Relaxed crystal structures

CaHf3N4 (P63/mmc), relaxed in PBEsol:
{"group": "P6_3/mmc", "cell": {"a": 3.21, "c": 21.563}, "sites": [["Ca", "2c", "1/3", "2/3", 0.25], ["Hf", "2a", 0, 0, 0], ["Hf", "4f", "1/3", "2/3", 0.6216], ["N", "4e", 0, 0, 0.1754], ["N", "4f", "1/3", "2/3", 0.0603]]}
